Relaxed crystal structures

Dy5Ru2Te2 (Cmce), relaxed in r2SCAN+rVV10:
{"group": "Cmce", "cell": {"a": 15.615, "b": 7.694, "c": 7.648}, "sites": [["Dy", "4a", 0, 0, 0], ["Dy", "16g", 0.1165, 0.1628, 0.3394], ["Ru", "8f", 0, 0.1347, 0.6324], ["Te", "8d", 0.2105, 0, 0]]}

Ni7B3 (P63mc), relaxed in r2SCAN+rVV10:
{"group": "P6_3mc", "cell": {"a": 6.903, "c": 4.293}, "sites": [["Ni", "2b", "1/3", "2/3", 0], ["Ni", "6c", 0.1236, 0.8764, 0.1971], ["Ni", "6c", 0.4561, 0.5439, 0.5002], ["B", "6c", 0.189, 0.811, 0.7731]]}

Sc2OsSn (P4/mmm), relaxed in r2SCAN+rVV10:
{"group": "P4/mmm", "cell": {"a": 3.209, "c": 7.642}, "sites": [["Sc", "2g", 0, 0, 0.2032], ["Os", "1c", 0.5, 0.5, 0], ["Sn", "1d", 0.5, 0.5, 0.5]]}

Sc2OsSn (Fm-3m), relaxed in r2SCAN+rVV10:
{"group": "Fm-3m", "cell": {"a": 6.687}, "sites": [["Sc", "8c", 0.25, 0.25, 0.25], ["Os", "4a", 0, 0, 0], ["Sn", "4b", 0.5, 0.5, 0.5]]}

Sc2OsSi (Fm-3m), relaxed in r2SCAN+rVV10:
{"group": "Fm-3m", "cell": {"a": 6.438}, "sites": [["Sc", "8c", 0.25, 0.25, 0.25], ["Os", "4a", 0, 0, 0], ["Si", "4b", 0.5, 0.5, 0.5]]}

Sc2OsSi (P4/mmm), no spin, relaxed in r2SCAN+rVV10:
{"group": "P4/mmm", "cell": {"a": 3.312, "c": 6.129}, "sites": [["Sc", "2g", 0, 0, 0.2447], ["Os", "1c", 0.5, 0.5, 0], ["Si", "1d", 0.5, 0.5, 0.5]]}

VNi6Al (P4/mmm), relaxed in r2SCAN+rVV10:
{"group": "P4/mmm", "cell": {"a": 3.508, "c": 6.994}, "sites": [["V", "1a", 0, 0, 0], ["Ni", "1c", 0.5, 0.5, 0], ["Ni", "1d", 0.5, 0.5, 0.5], ["Ni", "4i", 0, 0.5, 0.2448], ["Al", "1b", 0, 0, 0.5]]}

Ni5Pt4 (I4/mmm), relaxed in r2SCAN+rVV10:
{"group": "I4/mmm", "cell": {"a": 7.822, "c": 3.742}, "sites": [["Ni", "2a", 0, 0, 0], ["Ni", "8h", 0.3386, 0.3386, 0], ["Pt", "8i", 0.3197, 0, 0]]}

VNi6Al (Fm-3m), relaxed in r2SCAN+rVV10:
{"group": "Fm-3m", "cell": {"a": 7.007}, "sites": [["V", "4a", 0, 0, 0], ["Al", "4b", 0.5, 0.5, 0.5], ["Ni", "24d", 0, 0.25, 0.25]]}
